Relaxed structures: P42/mnm TiO2(101) on I41/amd NbBO4(110)

2 cells of TiO2(101) on 2 of NbBO4(110), with [10-1] along [001]; the film is strained by +0.4% and −4.2% in the plane and +1.6% along its normal. The learned potential PET-MAD placed the film on the substrate, for up to three pairs of terminations. DFT then relaxed up to 6 Å on each side of the interface, with the rest of the substrate held and the rest of the film rigid, and the same atoms of each slab alone.

The interface (16 B, 16 Nb, 128 O and 32 Ti atoms), relaxed in r2SCAN+rVV10:
192
Lattice="2.9009 4.6517 0 -7.4594 4.6517 0 0 0 50.4" pbc="T T F"
O -1.28 1.044 6.61
O -0.981 3.604 6.6
O -3.56 5.696 6.61
O -3.26 8.256 6.6
B -1.139 2.324 7.354
B -3.419 6.976 7.354
Nb -4.87 4.652 7.578
Nb 0.31 4.652 7.578
O -2.377 2.059 8.217
O 0.086 2.601 8.233
O -4.656 6.711 8.217
O -2.194 7.253 8.233
O -3.474 4.284 8.941
O 1.706 4.284 8.941
O -6.269 5.024 8.934
O -1.089 5.024 8.934
B -0.001 0.001 9.726
Nb -3.73 2.327 9.691
Nb 1.45 2.327 9.691
B -2.28 4.652 9.726
O -0.151 1.22 10.499
O -2.124 3.431 10.494
O -2.43 5.872 10.499
O -4.403 8.082 10.494
O -4.712 3.427 11.111
O 0.468 3.427 11.111
O -5.025 5.877 11.11
O 0.155 5.877 11.11
Nb -1.14 2.326 11.896
B -4.869 4.652 11.896
B 0.311 4.652 11.896
Nb -3.419 6.978 11.896
O -6.043 4.254 12.681
O -0.863 4.254 12.681
O -3.695 5.049 12.681
O 1.485 5.049 12.681
O 0.277 1.928 13.308
O -2.556 2.723 13.308
O -2.003 6.58 13.308
O -4.835 7.375 13.308
Nb 0 0 14.093
B -3.73 2.326 14.093
B 1.45 2.326 14.093
Nb -2.279 4.652 14.093
O -3.889 3.555 14.879
O 1.291 3.555 14.879
O -5.849 5.749 14.879
O -0.669 5.749 14.879
O -0.98 1.097 15.505
O -1.299 3.555 15.505
O -3.259 5.749 15.505
O -3.578 8.207 15.505
B -1.14 2.326 16.291
Nb -4.869 4.652 16.291
Nb 0.311 4.652 16.291
B -3.419 6.978 16.291
O -2.313 1.928 17.077
O 0.034 2.723 17.077
O -4.593 6.58 17.077
O -2.245 7.375 17.077
O -3.453 4.254 17.703
O 1.727 4.254 17.703
O -6.286 5.049 17.703
O -1.105 5.049 17.703
B 0 0 18.489
Nb -3.73 2.326 18.489
Nb 1.45 2.326 18.489
B -2.279 4.652 18.489
O -0.153 1.218 19.282
O -2.112 3.421 19.257
O -2.432 5.875 19.296
O -4.389 8.066 19.262
O -4.69 3.413 19.94
O 0.484 3.414 19.904
O -5.001 5.863 19.882
O 0.171 5.871 19.864
Nb -1.145 2.324 20.675
B -4.869 4.656 20.701
B 0.319 4.656 20.664
Nb -3.434 6.991 20.705
O -6.067 4.277 21.446
O -0.87 4.285 21.421
O -3.733 5.082 21.544
O 1.444 5.067 21.483
O -2.599 2.796 22.018
O -4.959 7.402 22.003
O 0.194 1.939 22.143
O -2.004 6.62 22.202
B -3.651 2.343 22.901
B 1.379 2.356 22.877
Nb -2.21 4.68 22.853
Nb -4.576 9.263 22.881
O -0.445 5.743 23.584
O 1.246 3.546 23.729
O -5.846 5.836 23.715
O -3.727 3.42 23.88
O -3.601 8.062 24.009
O -1.197 3.554 24.175
O -0.728 0.855 24.587
O -2.849 5.527 24.582
Ti 0.302 4.766 24.966
Ti -3.343 7.051 25.446
Ti -2.616 3.59 25.474
Ti -6.557 5.763 25.495
O -2.485 1.891 26.103
O -4.997 6.759 26.148
O -6.072 4.253 26.306
O -1.065 4.446 26.333
O 0.161 1.974 27.033
O 1.427 4.4 27.049
O -3.486 4.256 27.086
O -2.305 6.745 27.094
Ti -1.557 1.403 27.838
Ti -1.919 4.959 27.944
Ti -5.706 7.365 27.919
Ti -5.205 3.778 27.957
O -1.517 3.281 28.727
O -5.24 5.608 28.694
O -0.343 5.816 28.721
O -4.088 8.095 28.712
O -0.714 1.077 29.586
O 1.041 3.224 29.611
O -2.68 5.568 29.647
O -4.425 3.424 29.652
Ti -0.701 2.851 30.424
Ti -4.431 5.177 30.424
Ti -1.117 6.34 30.422
Ti -4.847 8.665 30.422
O -2.452 2.536 31.204
O -0.63 4.632 31.205
O -6.182 4.862 31.204
O -4.36 6.958 31.205
O 0.077 2.437 32.165
O 1.898 4.534 32.166
O -3.652 4.763 32.165
O -1.831 6.859 32.166
Ti -3.166 3.054 32.949
Ti -6.896 5.379 32.949
Ti 0.151 4.217 32.95
Ti -3.579 6.543 32.95
O -1.601 3.902 33.73
O 0.222 5.998 33.731
O -5.33 6.228 33.73
O -3.508 8.324 33.731
O -0.151 1.247 34.693
O -3.881 3.573 34.693
O 0.929 3.803 34.691
O -2.8 6.129 34.691
Ti -2.315 4.419 35.475
Ti 1.002 5.582 35.476
Ti -6.044 6.745 35.475
Ti -2.727 7.908 35.476
O -1.827 2.712 36.258
O -5.557 5.038 36.258
O -0.749 5.268 36.256
O -4.479 7.594 36.256
O 0.701 2.613 37.219
O -3.029 4.939 37.219
O 1.781 5.169 37.218
O -1.949 7.495 37.218
Ti -1.047 2.296 38.002
Ti -4.776 4.622 38.002
Ti -1.463 5.785 38.001
Ti -5.193 8.111 38.001
O -2.812 1.917 38.81
O -1.028 4.034 38.807
O -6.541 4.243 38.81
O -4.757 6.36 38.807
O -0.242 1.828 39.729
O 1.492 3.978 39.729
O -3.971 4.154 39.729
O -2.237 6.304 39.729
Ti 0.076 0.141 40.562
Ti -3.653 2.467 40.562
Ti -0.16 3.519 40.565
Ti -3.889 5.845 40.565
O -1.958 3.207 41.29
O -0.242 5.368 41.291
O -5.688 5.533 41.29
O -3.972 7.694 41.291
O -0.561 0.637 42.276
O -4.291 2.963 42.276
O 0.564 3.164 42.273
O -3.166 5.49 42.273
Ti -2.49 3.702 42.962
Ti 0.439 5.109 42.962
Ti -6.219 6.028 42.962
Ti -3.291 7.435 42.962
O -2.297 2.065 43.812
O -6.027 4.391 43.812
O -1.119 4.561 43.809
O -4.849 6.887 43.809

The strained slab of P42/mnm TiO2(101) alone (64 O and 32 Ti atoms), relaxed in r2SCAN+rVV10:
96
Lattice="2.9009 4.6517 0 -7.4594 4.6517 0 0 0 33.6" pbc="T T F"
O -0.653 0.587 7.203
O -4.382 2.912 7.203
O 0.528 3.081 7.204
O -3.202 5.407 7.204
Ti 0.729 1.447 8.038
Ti -3.001 3.773 8.038
Ti 0.694 4.7 8.038
Ti -3.036 7.026 8.038
O -2.332 1.987 8.743
O -6.061 4.313 8.743
O -1.205 4.515 8.743
O -4.935 6.841 8.743
O 0.191 1.942 9.716
O -3.539 4.268 9.716
O 1.374 4.435 9.717
O -2.356 6.761 9.717
Ti -1.6 1.628 10.451
Ti -5.329 3.954 10.451
Ti -1.85 5.013 10.45
Ti -5.58 7.339 10.45
O -1.528 3.322 11.288
O -5.258 5.648 11.288
O -0.36 5.823 11.287
O -4.09 8.149 11.287
O -0.737 1.118 12.198
O 1.042 3.239 12.198
O -4.466 3.444 12.198
O -2.687 5.565 12.198
Ti -0.714 2.861 13.011
Ti -4.444 5.187 13.011
Ti -1.13 6.35 13.009
Ti -4.86 8.675 13.009
O -2.466 2.546 13.791
O -0.643 4.642 13.792
O -6.195 4.872 13.791
O -4.373 6.968 13.792
O 0.064 2.447 14.752
O 1.885 4.543 14.753
O -3.665 4.773 14.752
O -1.845 6.869 14.753
Ti -3.18 3.064 15.535
Ti 0.137 4.227 15.537
Ti -6.909 5.389 15.535
Ti -3.592 6.553 15.537
O -1.614 3.912 16.317
O 0.208 6.008 16.318
O -5.344 6.238 16.317
O -3.521 8.334 16.318
O -0.164 1.257 17.279
O -3.894 3.583 17.279
O 0.916 3.813 17.278
O -2.814 6.139 17.278
Ti -2.328 4.429 18.062
Ti 0.989 5.592 18.063
Ti -6.058 6.755 18.062
Ti -2.741 7.918 18.063
O -1.841 2.722 18.844
O -5.571 5.048 18.844
O -0.762 5.278 18.843
O -4.492 7.604 18.843
O 0.687 2.623 19.805
O -3.042 4.949 19.805
O 1.767 5.179 19.804
O -1.962 7.505 19.804
Ti -1.06 2.306 20.589
Ti -4.79 4.632 20.589
Ti -1.476 5.795 20.588
Ti -5.206 8.121 20.588
O -2.825 1.927 21.396
O -1.041 4.044 21.394
O -6.555 4.253 21.396
O -4.771 6.37 21.394
O -0.255 1.838 22.316
O 1.479 3.988 22.316
O -3.985 4.164 22.316
O -2.251 6.314 22.316
Ti 0.063 0.151 23.148
Ti -3.667 2.477 23.148
Ti -0.173 3.529 23.152
Ti -3.903 5.855 23.152
O -1.971 3.217 23.877
O -0.256 5.378 23.877
O -5.701 5.543 23.877
O -3.985 7.704 23.877
O -0.574 0.647 24.863
O -4.304 2.973 24.863
O 0.551 3.174 24.86
O -3.179 5.5 24.86
Ti -2.503 3.712 25.549
Ti 0.425 5.119 25.549
Ti -6.233 6.038 25.549
Ti -3.304 7.445 25.549
O -2.311 2.075 26.398
O -6.04 4.401 26.398
O -1.132 4.571 26.396
O -4.862 6.897 26.396
